Relaxed crystal structures

Cd2GeSiP4 (I-4), relaxed in r2SCANh:
{"group": "I-4", "cell": {"a": 5.721, "c": 10.618}, "sites": [["Cd", "2a", 0, 0, 0], ["Cd", "2c", 0, 0.5, 0.25], ["Ge", "2b", 0, 0, 0.5], ["Si", "2d", 0, 0.5, 0.75], ["P", "8g", 0.2099, 0.2558, 0.6279]]}

Cd15SnGe8Si8P32 (P-4), relaxed in r2SCANh:
{"group": "P-4", "cell": {"a": 11.508, "c": 10.588}, "sites": [["Sn", "1a", 0, 0, 0], ["Cd", "1c", 0.5, 0.5, 0], ["Cd", "2g", 0, 0.5, 0.0001], ["Cd", "4h", 0.249, 0.2495, 0.4989], ["Cd", "4h", -0.0016, 0.2504, 0.2498], ["Cd", "4h", 0.5, 0.25, 0.2516], ["Ge", "1b", 0, 0, 0.5], ["Ge", "1d", 0.5, 0.5, 0.5], ["Ge", "2g", 0, 0.5, 0.4973], ["Ge", "4h", 0.2542, 0.2539, 0.0005], ["Si", "4h", -0.0003, 0.2531, 0.7488], ["Si", "4h", 0.4999, 0.2506, 0.7494], ["P", "4h", 0.1037, 0.1283, 0.6289], ["P", "4h", 0.6053, 0.1279, 0.6295], ["P", "4h", 0.1043, 0.6269, 0.6261], ["P", "4h", 0.6051, 0.6285, 0.6266], ["P", "4h", 0.3576, 0.3806, 0.1293], ["P", "4h", 0.8538, 0.3786, 0.1278], ["P", "4h", 0.3555, 0.8771, 0.1274], ["P", "4h", 0.8453, 0.8706, 0.1345]]}

Cd15PbGe8Si8P32 (P-4), relaxed in r2SCANh:
{"group": "P-4", "cell": {"a": 11.515, "c": 10.596}, "sites": [["Pb", "1a", 0, 0, 0], ["Cd", "1c", 0.5, 0.5, 0], ["Cd", "2g", 0, 0.5, 0], ["Cd", "4h", 0.2489, 0.2497, 0.4986], ["Cd", "4h", -0.0028, 0.2512, 0.251], ["Cd", "4h", 0.5002, 0.2498, 0.2516], ["Ge", "1b", 0, 0, 0.5], ["Ge", "1d", 0.5, 0.5, 0.5], ["Ge", "2g", 0, 0.5, 0.497], ["Ge", "4h", 0.2544, 0.2542, 0.0012], ["Si", "4h", -0.0006, 0.2537, 0.7483], ["Si", "4h", 0.4997, 0.2507, 0.7495], ["P", "4h", 0.1035, 0.1287, 0.6286], ["P", "4h", 0.6049, 0.1278, 0.6295], ["P", "4h", 0.1041, 0.6263, 0.6253], ["P", "4h", 0.6052, 0.6284, 0.6266], ["P", "4h", 0.358, 0.3809, 0.1294], ["P", "4h", 0.8535, 0.3786, 0.1273], ["P", "4h", 0.3553, 0.8772, 0.1272], ["P", "4h", 0.8432, 0.8671, 0.139]]}

Cd15PbGe8Si8P32 (P-4), relaxed in HSE06:
{"group": "P-4", "cell": {"a": 11.528, "c": 10.634}, "sites": [["Pb", "1a", 0, 0, 0], ["Cd", "1c", 0.5, 0.5, 0], ["Cd", "2g", 0, 0.5, 0.0001], ["Cd", "4h", 0.249, 0.2497, 0.4986], ["Cd", "4h", -0.0027, 0.2511, 0.251], ["Cd", "4h", 0.5001, 0.2498, 0.2515], ["Ge", "1b", 0, 0, 0.5], ["Ge", "1d", 0.5, 0.5, 0.5], ["Ge", "2g", 0, 0.5, 0.497], ["Ge", "4h", 0.2544, 0.2542, 0.0011], ["Si", "4h", -0.0006, 0.2537, 0.7483], ["Si", "4h", 0.4997, 0.2507, 0.7494], ["P", "4h", 0.1035, 0.1288, 0.6286], ["P", "4h", 0.6049, 0.1279, 0.6295], ["P", "4h", 0.1041, 0.6263, 0.6254], ["P", "4h", 0.6052, 0.6285, 0.6267], ["P", "4h", 0.3579, 0.381, 0.1295], ["P", "4h", 0.8536, 0.3787, 0.1275], ["P", "4h", 0.3553, 0.8773, 0.1273], ["P", "4h", 0.8433, 0.8675, 0.1389]]}

PdCd15Ge8Si8P32 (P-4), relaxed in r2SCANh:
{"group": "P-4", "cell": {"a": 11.44, "c": 10.531}, "sites": [["Pd", "1a", 0, 0, 0], ["Cd", "1c", 0.5, 0.5, 0], ["Cd", "2g", 0, 0.5, -0.0009], ["Cd", "4h", 0.2485, 0.2487, 0.5026], ["Cd", "4h", -0.0033, 0.2454, 0.7558], ["Cd", "4h", 0.5006, 0.2504, 0.7475], ["Si", "1b", 0, 0, 0.5], ["Si", "1d", 0.5, 0.5, 0.5], ["Si", "2g", 0, 0.5, 0.4974], ["Si", "4h", 0.2511, 0.2515, -0.0035], ["Ge", "4h", 0.0003, 0.2463, 0.2424], ["Ge", "4h", 0.4986, 0.2493, 0.2513], ["P", "4h", 0.1208, 0.1042, 0.6251], ["P", "4h", 0.6253, 0.1049, 0.6246], ["P", "4h", 0.1211, 0.6069, 0.6215], ["P", "4h", 0.6228, 0.6044, 0.6216], ["P", "4h", 0.3711, 0.3547, 0.1228], ["P", "4h", 0.871, 0.3569, 0.1231], ["P", "4h", 0.3729, 0.8552, 0.1244], ["P", "4h", 0.8771, 0.8607, 0.102]]}

PtCd15Ge8Si8P32 (P-4), relaxed in r2SCANh:
{"group": "P-4", "cell": {"a": 11.433, "c": 10.536}, "sites": [["Pt", "1a", 0, 0, 0], ["Cd", "1c", 0.5, 0.5, 0], ["Cd", "2g", 0, 0.5, -0.0007], ["Cd", "4h", 0.2485, 0.2489, 0.5029], ["Cd", "4h", -0.0035, 0.2457, 0.7556], ["Cd", "4h", 0.5007, 0.2504, 0.7474], ["Si", "1b", 0, 0, 0.5], ["Si", "1d", 0.5, 0.5, 0.5], ["Si", "2g", 0, 0.5, 0.4969], ["Si", "4h", 0.2508, 0.2512, -0.0041], ["Ge", "4h", 0.0002, 0.2457, 0.2419], ["Ge", "4h", 0.4984, 0.2492, 0.2513], ["P", "4h", 0.1206, 0.1043, 0.6252], ["P", "4h", 0.6257, 0.1048, 0.625], ["P", "4h", 0.1212, 0.6068, 0.621], ["P", "4h", 0.6228, 0.6043, 0.6217], ["P", "4h", 0.3707, 0.3543, 0.1227], ["P", "4h", 0.8711, 0.3568, 0.1233], ["P", "4h", 0.373, 0.8553, 0.1246], ["P", "4h", 0.8778, 0.8624, 0.1004]]}

AuCd16Ge8Si8P31 (P1), relaxed in r2SCANh:
{"group": "P1", "cell": {"a": 11.378, "b": 11.482, "c": 10.705, "alpha": 91.06, "beta": 89.98, "gamma": 90.04}, "sites": [["Au", "1a", 0.174, 0.1206, 0.1294], ["Cd", "1a", -0.005, -0.0005, -0.0044], ["Cd", "1a", 0.4887, 0.0054, 0.0022], ["Cd", "1a", -0.0013, 0.5026, -0.0044], ["Cd", "1a", 0.5004, 0.5011, 0], ["Cd", "1a", 0.2517, 0.2472, 0.5001], ["Cd", "1a", 0.748, 0.2484, 0.4912], ["Cd", "1a", 0.2569, 0.7418, 0.5115], ["Cd", "1a", 0.7508, 0.7501, 0.5003], ["Cd", "1a", -0.0045, 0.2517, 0.2533], ["Cd", "1a", 0.4881, 0.2449, 0.2458], ["Cd", "1a", -0.0012, 0.7468, 0.2528], ["Cd", "1a", 0.5007, 0.7481, 0.25], ["Cd", "1a", 0.2525, 0.0035, 0.7503], ["Cd", "1a", 0.7484, 0.002, 0.7573], ["Cd", "1a", 0.2575, 0.5077, 0.7391], ["Cd", "1a", 0.751, 0.5006, 0.7489], ["Ge", "1a", -0.0011, -0.004, 0.5049], ["Ge", "1a", 0.5031, -0.0014, 0.5023], ["Ge", "1a", -0.0002, 0.4977, 0.4981], ["Ge", "1a", 0.5034, 0.4989, 0.4969], ["Ge", "1a", 0.2348, 0.2645, 0.9813], ["Ge", "1a", 0.7486, 0.2504, 0.0004], ["Ge", "1a", 0.2515, 0.7494, 0.0029], ["Ge", "1a", 0.7502, 0.7517, 0.0012], ["Si", "1a", -0.0015, 0.2548, 0.7442], ["Si", "1a", 0.5029, 0.2515, 0.7474], ["Si", "1a", -0.0003, 0.7527, 0.7514], ["Si", "1a", 0.5032, 0.7512, 0.7524], ["Si", "1a", 0.2389, 0.9826, 0.2697], ["Si", "1a", 0.7496, -0.0001, 0.2488], ["Si", "1a", 0.252, 0.4999, 0.2462], ["Si", "1a", 0.7503, 0.4985, 0.2481], ["P", "1a", 0.1049, 0.128, 0.6279], ["P", "1a", 0.6105, 0.1282, 0.6276], ["P", "1a", 0.1016, 0.6278, 0.6285], ["P", "1a", 0.6073, 0.628, 0.6277], ["P", "1a", 0.3996, 0.372, 0.6237], ["P", "1a", 0.8912, 0.371, 0.6212], ["P", "1a", 0.3996, 0.8724, 0.6318], ["P", "1a", 0.8918, 0.8734, 0.6334], ["P", "1a", 0.1326, 0.393, 0.3697], ["P", "1a", 0.6258, 0.3916, 0.364], ["P", "1a", 0.1258, 0.8773, 0.392], ["P", "1a", 0.6307, 0.8942, 0.3717], ["P", "1a", 0.3703, 0.0957, 0.3759], ["P", "1a", 0.877, 0.1008, 0.3697], ["P", "1a", 0.3744, 0.6034, 0.3721], ["P", "1a", 0.8717, 0.6023, 0.3726], ["P", "1a", 0.3524, 0.3787, 0.1196], ["P", "1a", 0.8577, 0.3784, 0.1246], ["P", "1a", 0.3533, 0.8761, 0.1347], ["P", "1a", 0.8584, 0.8777, 0.1303], ["P", "1a", 0.645, 0.1218, 0.1278], ["P", "1a", 0.145, 0.6215, 0.1274], ["P", "1a", 0.648, 0.6221, 0.1276], ["P", "1a", 0.3764, 0.1548, 0.8691], ["P", "1a", 0.8821, 0.1501, 0.8736], ["P", "1a", 0.3808, 0.6466, 0.8723], ["P", "1a", 0.8776, 0.6482, 0.8714], ["P", "1a", 0.1199, 0.3719, 0.8514], ["P", "1a", 0.6247, 0.3565, 0.8714], ["P", "1a", 0.1266, 0.8571, 0.8739], ["P", "1a", 0.6205, 0.8585, 0.8788]]}

Cd16InGe8Si8P31 (P1), relaxed in r2SCANh:
{"group": "P1", "cell": {"a": 11.526, "b": 11.435, "c": 10.678, "alpha": 91, "beta": 89.98, "gamma": 90.08}, "sites": [["In", "1a", 0.1423, 0.1218, 0.1308], ["Cd", "1a", -0.0288, 0.0024, -0.0055], ["Cd", "1a", 0.4958, 0.003, 0.0006], ["Cd", "1a", 0.0023, 0.5001, -0.0039], ["Cd", "1a", 0.4983, 0.5045, -0.0027], ["Cd", "1a", 0.2495, 0.2489, 0.4982], ["Cd", "1a", 0.748, 0.2527, 0.4992], ["Cd", "1a", 0.2531, 0.7454, 0.5096], ["Cd", "1a", 0.7508, 0.7493, 0.5005], ["Cd", "1a", -0.0291, 0.2507, 0.2523], ["Cd", "1a", 0.4955, 0.2477, 0.2476], ["Cd", "1a", 0.0018, 0.7491, 0.2514], ["Cd", "1a", 0.4982, 0.7444, 0.2525], ["Cd", "1a", 0.2502, 0.0015, 0.7512], ["Cd", "1a", 0.748, -0.0027, 0.7493], ["Cd", "1a", 0.2531, 0.503, 0.7416], ["Cd", "1a", 0.7514, 0.5013, 0.7483], ["Ge", "1a", 0.0019, -0.0035, 0.5023], ["Ge", "1a", 0.5039, -0.0009, 0.5047], ["Ge", "1a", 0.0001, 0.4982, 0.4963], ["Ge", "1a", 0.5013, 0.4991, 0.498], ["Ge", "1a", 0.254, 0.257, 0.9862], ["Ge", "1a", 0.7457, 0.2522, -0.0033], ["Ge", "1a", 0.2502, 0.7512, 0.0025], ["Ge", "1a", 0.7479, 0.7487, 0.0011], ["Si", "1a", 0.0015, 0.2541, 0.7463], ["Si", "1a", 0.5036, 0.2512, 0.7451], ["Si", "1a", 0, 0.7526, 0.7532], ["Si", "1a", 0.5013, 0.7506, 0.7515], ["Si", "1a", 0.2578, 0.9877, 0.2662], ["Si", "1a", 0.7463, -0.002, 0.2522], ["Si", "1a", 0.2507, 0.4976, 0.2463], ["Si", "1a", 0.7477, 0.5015, 0.2482], ["P", "1a", 0.1059, 0.128, 0.6277], ["P", "1a", 0.6108, 0.1282, 0.6278], ["P", "1a", 0.1029, 0.6279, 0.629], ["P", "1a", 0.6058, 0.628, 0.6277], ["P", "1a", 0.3981, 0.3711, 0.6236], ["P", "1a", 0.8959, 0.373, 0.6244], ["P", "1a", 0.3983, 0.8727, 0.6318], ["P", "1a", 0.8961, 0.8715, 0.6301], ["P", "1a", 0.1265, 0.3879, 0.3629], ["P", "1a", 0.6278, 0.3941, 0.3681], ["P", "1a", 0.1316, 0.885, 0.3828], ["P", "1a", 0.6269, 0.8917, 0.3733], ["P", "1a", 0.3776, 0.1006, 0.3787], ["P", "1a", 0.8679, 0.0984, 0.3795], ["P", "1a", 0.3704, 0.6018, 0.3745], ["P", "1a", 0.8727, 0.6041, 0.3706], ["P", "1a", 0.3587, 0.3806, 0.1231], ["P", "1a", 0.8511, 0.3835, 0.1211], ["P", "1a", 0.3601, 0.8736, 0.1309], ["P", "1a", 0.852, 0.8737, 0.1329], ["P", "1a", 0.6463, 0.122, 0.1278], ["P", "1a", 0.1465, 0.6214, 0.1275], ["P", "1a", 0.6441, 0.6221, 0.1277], ["P", "1a", 0.3832, 0.1493, 0.8655], ["P", "1a", 0.8729, 0.1525, 0.8629], ["P", "1a", 0.3768, 0.6474, 0.8699], ["P", "1a", 0.8788, 0.6465, 0.8731], ["P", "1a", 0.1258, 0.3624, 0.8615], ["P", "1a", 0.6215, 0.3589, 0.8697], ["P", "1a", 0.1209, 0.8621, 0.8803], ["P", "1a", 0.6222, 0.8558, 0.8752]]}

CuCd16Ge8Si8P31 (P1), relaxed in r2SCANh:
{"group": "P1", "cell": {"a": 11.374, "b": 11.457, "c": 10.688, "alpha": 90.94, "beta": 90.01, "gamma": 90.03}, "sites": [["Cu", "1a", 0.1758, 0.1214, 0.1287], ["Cd", "1a", -0.0013, 0.0023, -0.0003], ["Cd", "1a", 0.4901, 0.0047, 0.0016], ["Cd", "1a", -0.0005, 0.502, -0.0042], ["Cd", "1a", 0.4994, 0.5001, 0.0005], ["Cd", "1a", 0.2519, 0.2474, 0.5005], ["Cd", "1a", 0.7485, 0.2484, 0.492], ["Cd", "1a", 0.2559, 0.7428, 0.5089], ["Cd", "1a", 0.7503, 0.7503, 0.5001], ["Cd", "1a", -0.0014, 0.2485, 0.2502], ["Cd", "1a", 0.4894, 0.2458, 0.2461], ["Cd", "1a", -0.0007, 0.747, 0.253], ["Cd", "1a", 0.4994, 0.7494, 0.2489], ["Cd", "1a", 0.2528, 0.0029, 0.7497], ["Cd", "1a", 0.7489, 0.002, 0.7569], ["Cd", "1a", 0.2564, 0.5063, 0.7418], ["Cd", "1a", 0.7508, 0.5004, 0.749], ["Ge", "1a", -0.0007, -0.0038, 0.5043], ["Ge", "1a", 0.5019, -0.0009, 0.5009], ["Ge", "1a", -0.0002, 0.4973, 0.4981], ["Ge", "1a", 0.503, 0.499, 0.497], ["Ge", "1a", 0.2327, 0.2573, 0.9871], ["Ge", "1a", 0.749, 0.2504, 0.0006], ["Ge", "1a", 0.2515, 0.7501, 0.0028], ["Ge", "1a", 0.7506, 0.7515, 0.0008], ["Si", "1a", -0.0008, 0.2544, 0.7453], ["Si", "1a", 0.502, 0.2512, 0.7482], ["Si", "1a", -0.0003, 0.7529, 0.7514], ["Si", "1a", 0.5029, 0.7511, 0.752], ["Si", "1a", 0.2359, 0.9889, 0.2644], ["Si", "1a", 0.7498, -0.0002, 0.2485], ["Si", "1a", 0.252, 0.4992, 0.246], ["Si", "1a", 0.7506, 0.4985, 0.2484], ["P", "1a", 0.1049, 0.128, 0.628], ["P", "1a", 0.6095, 0.1281, 0.6275], ["P", "1a", 0.1026, 0.6277, 0.6285], ["P", "1a", 0.6071, 0.628, 0.6276], ["P", "1a", 0.399, 0.3723, 0.6246], ["P", "1a", 0.8916, 0.3709, 0.6223], ["P", "1a", 0.399, 0.8721, 0.6305], ["P", "1a", 0.892, 0.8734, 0.6326], ["P", "1a", 0.1322, 0.3921, 0.3689], ["P", "1a", 0.6262, 0.3918, 0.3648], ["P", "1a", 0.1265, 0.8804, 0.3889], ["P", "1a", 0.6302, 0.8944, 0.3712], ["P", "1a", 0.3694, 0.0975, 0.3737], ["P", "1a", 0.8772, 0.1012, 0.3692], ["P", "1a", 0.3742, 0.6034, 0.3713], ["P", "1a", 0.8718, 0.6026, 0.3727], ["P", "1a", 0.3512, 0.3766, 0.12], ["P", "1a", 0.8583, 0.3779, 0.1251], ["P", "1a", 0.3517, 0.8788, 0.1337], ["P", "1a", 0.8588, 0.878, 0.1299], ["P", "1a", 0.645, 0.1219, 0.1277], ["P", "1a", 0.1452, 0.6217, 0.1274], ["P", "1a", 0.6477, 0.6221, 0.1276], ["P", "1a", 0.376, 0.1532, 0.8702], ["P", "1a", 0.8827, 0.1494, 0.8746], ["P", "1a", 0.3806, 0.6467, 0.8726], ["P", "1a", 0.878, 0.6477, 0.8713], ["P", "1a", 0.1213, 0.3684, 0.8554], ["P", "1a", 0.6245, 0.3562, 0.8716], ["P", "1a", 0.1261, 0.858, 0.8745], ["P", "1a", 0.6209, 0.8581, 0.8781]]}

PdCd15Ge8Si8P32 (I-4), relaxed in r2SCANh:
{"group": "I-4", "cell": {"a": 11.442, "c": 21.05}, "sites": [["Pd", "2a", 0, 0, 0], ["Cd", "2b", 0, 0, 0.5], ["Cd", "4f", 0, 0.5, -0.0008], ["Cd", "8g", 0.2506, 0.2512, 0.2513], ["Cd", "8g", -0.0033, 0.245, 0.8785], ["Cd", "8g", 0.5007, 0.2499, 0.873], ["Si", "4e", 0, 0, 0.2485], ["Si", "2c", 0, 0.5, 0.25], ["Si", "2d", 0, 0.5, 0.75], ["Si", "8g", 0.2515, 0.2517, -0.0018], ["Ge", "8g", 0.0002, 0.2469, 0.121], ["Ge", "8g", 0.4984, 0.2498, 0.1258], ["P", "8g", 0.1215, 0.1046, 0.813], ["P", "8g", 0.6254, 0.1035, 0.8116], ["P", "8g", 0.121, 0.6081, 0.8114], ["P", "8g", 0.6221, 0.6037, 0.8103], ["P", "8g", 0.3707, 0.355, 0.0617], ["P", "8g", 0.8709, 0.3575, 0.0615], ["P", "8g", 0.373, 0.8545, 0.0624], ["P", "8g", 0.8774, 0.8603, 0.0507]]}

Cd15PbGe8Si8P32 (P2), relaxed in r2SCANh:
{"group": "P2", "cell": {"a": 11.522, "b": 10.569, "c": 11.528, "beta": 90.52}, "sites": [["Cd", "1a", 0, 0, 0], ["Cd", "1b", 0, 0.995, 0.5], ["Cd", "1c", 0.5, 0.9966, 0], ["Cd", "2e", 0.0004, 0.2469, 0.2508], ["Cd", "2e", 0.2474, 0.743, 0.4981], ["Cd", "2e", 0.2494, 0.4965, 0.7502], ["Cd", "2e", 0.2494, 0.7445, 0.0009], ["Cd", "2e", 0.252, 0.4943, 0.2515], ["Cd", "2e", 0.4969, 0.2439, 0.7494], ["Pb", "1d", 0.5, 0.9718, 0.5], ["Ge", "2e", 0.0014, 0.745, 0.2485], ["Ge", "2e", 0.2485, 0.2455, 0.5021], ["Ge", "2e", 0.2501, 0.2465, 0.0012], ["Ge", "2e", 0.4974, 0.7438, 0.7553], ["Si", "1a", 0, 0.495, 0], ["Si", "1b", 0, 0.4961, 0.5], ["Si", "1c", 0.5, 0.4916, 0], ["Si", "1d", 0.5, 0.4963, 0.5], ["Si", "2e", 0.2429, 0.9936, 0.7581], ["Si", "2e", 0.249, 0.9963, 0.2486], ["P", "2e", 0.1036, 0.6182, 0.6228], ["P", "2e", 0.1058, 0.6155, 0.123], ["P", "2e", 0.1215, 0.8733, 0.8612], ["P", "2e", 0.1222, 0.3742, 0.8956], ["P", "2e", 0.1223, 0.3748, 0.3968], ["P", "2e", 0.1281, 0.8745, 0.3537], ["P", "2e", 0.1442, 0.1165, 0.6297], ["P", "2e", 0.1448, 0.1201, 0.1276], ["P", "2e", 0.3504, 0.1232, 0.3692], ["P", "2e", 0.3527, 0.118, 0.8736], ["P", "2e", 0.3537, 0.8597, 0.663], ["P", "2e", 0.3723, 0.875, 0.1448], ["P", "2e", 0.3775, 0.3751, 0.6046], ["P", "2e", 0.3792, 0.3721, 0.1064], ["P", "2e", 0.3947, 0.615, 0.8809], ["P", "2e", 0.3976, 0.6209, 0.3772]]}

Cd15PbGe8Si8P32 (P1), relaxed in r2SCANh:
{"group": "P1", "cell": {"a": 11.502, "b": 11.514, "c": 10.598, "alpha": 90.06, "beta": 89.99, "gamma": 88.83}, "sites": [["Ge", "1a", 0, 0, 0], ["Cd", "1a", 0.501, 0.4992, -0.0386], ["Cd", "1a", 0.0025, 0.4997, 0.9626], ["Cd", "1a", 0.5002, -0.0016, -0.0307], ["Cd", "1a", 0.2543, 0.2484, 0.4763], ["Cd", "1a", 0.7489, 0.7466, 0.4689], ["Cd", "1a", 0.2466, 0.7514, 0.4679], ["Cd", "1a", 0.7517, 0.2472, 0.4743], ["Cd", "1a", 0.0027, 0.2454, 0.7258], ["Cd", "1a", 0.9987, 0.7516, 0.732], ["Cd", "1a", 0.2515, 1.001, 0.2182], ["Cd", "1a", 0.749, -0.0101, 0.2151], ["Cd", "1a", 0.5036, 0.2474, 0.7103], ["Cd", "1a", 0.4987, 0.7498, 0.717], ["Cd", "1a", 0.254, 0.5029, 0.2187], ["Cd", "1a", 0.7472, 0.4979, 0.2208], ["Si", "1a", -0.0019, 0.9928, 0.4717], ["Si", "1a", 0.5008, 0.4994, 0.4689], ["Si", "1a", 0.0024, 0.5031, 0.4739], ["Si", "1a", 0.4995, -0.0027, 0.4696], ["Si", "1a", 0.2673, 0.2579, 0.9622], ["Si", "1a", 0.7415, 0.7379, -0.0312], ["Si", "1a", 0.2457, 0.753, 0.9726], ["Si", "1a", 0.7504, 0.2457, 0.9666], ["Pb", "1a", 0.007, 0.2458, 0.2155], ["Ge", "1a", 0.9957, 0.7468, 0.2165], ["Ge", "1a", 0.2472, 1.0029, 0.7219], ["Ge", "1a", 0.7528, -0.0084, 0.7224], ["Ge", "1a", 0.5034, 0.2495, 0.2193], ["Ge", "1a", 0.4978, 0.7469, 0.219], ["Ge", "1a", 0.2503, 0.504, 0.7177], ["Ge", "1a", 0.7509, 0.4951, 0.7162], ["P", "1a", 0.1199, 0.1026, 0.5883], ["P", "1a", 0.8788, 0.8867, 0.5924], ["P", "1a", 0.1025, 0.8771, 0.3401], ["P", "1a", 0.8862, 0.1085, 0.3531], ["P", "1a", 0.6255, 0.0976, 0.5903], ["P", "1a", 0.3743, 0.8949, 0.5904], ["P", "1a", 0.1176, 0.387, 0.358], ["P", "1a", 0.8945, 0.6188, 0.3454], ["P", "1a", 0.1201, 0.6112, 0.5952], ["P", "1a", 0.8827, 0.3919, 0.5914], ["P", "1a", 0.603, 0.8738, 0.3452], ["P", "1a", 0.3963, 0.1224, 0.3463], ["P", "1a", 0.6221, 0.6025, 0.5903], ["P", "1a", 0.38, 0.398, 0.5916], ["P", "1a", 0.6069, 0.3746, 0.3496], ["P", "1a", 0.3949, 0.6228, 0.3486], ["P", "1a", 0.3806, 0.3604, 0.0901], ["P", "1a", 0.6211, 0.6373, 0.0905], ["P", "1a", 0.351, 0.633, 0.8452], ["P", "1a", 0.6463, 0.3656, 0.8392], ["P", "1a", 0.8641, 0.3619, 0.0771], ["P", "1a", 0.1269, 0.6433, 0.0894], ["P", "1a", 0.3625, 0.1281, 0.8394], ["P", "1a", 0.6431, 0.8672, 0.8471], ["P", "1a", 0.3717, 0.8538, 0.0905], ["P", "1a", 0.6301, 0.1424, 0.09], ["P", "1a", 0.8508, 0.6229, 0.8438], ["P", "1a", 0.1515, 0.3729, 0.8427], ["P", "1a", 0.8634, 0.8415, 0.0817], ["P", "1a", 0.1514, 0.1424, 0.0644], ["P", "1a", 0.8629, 0.115, 0.8535], ["P", "1a", 0.136, 0.8836, 0.8576]]}
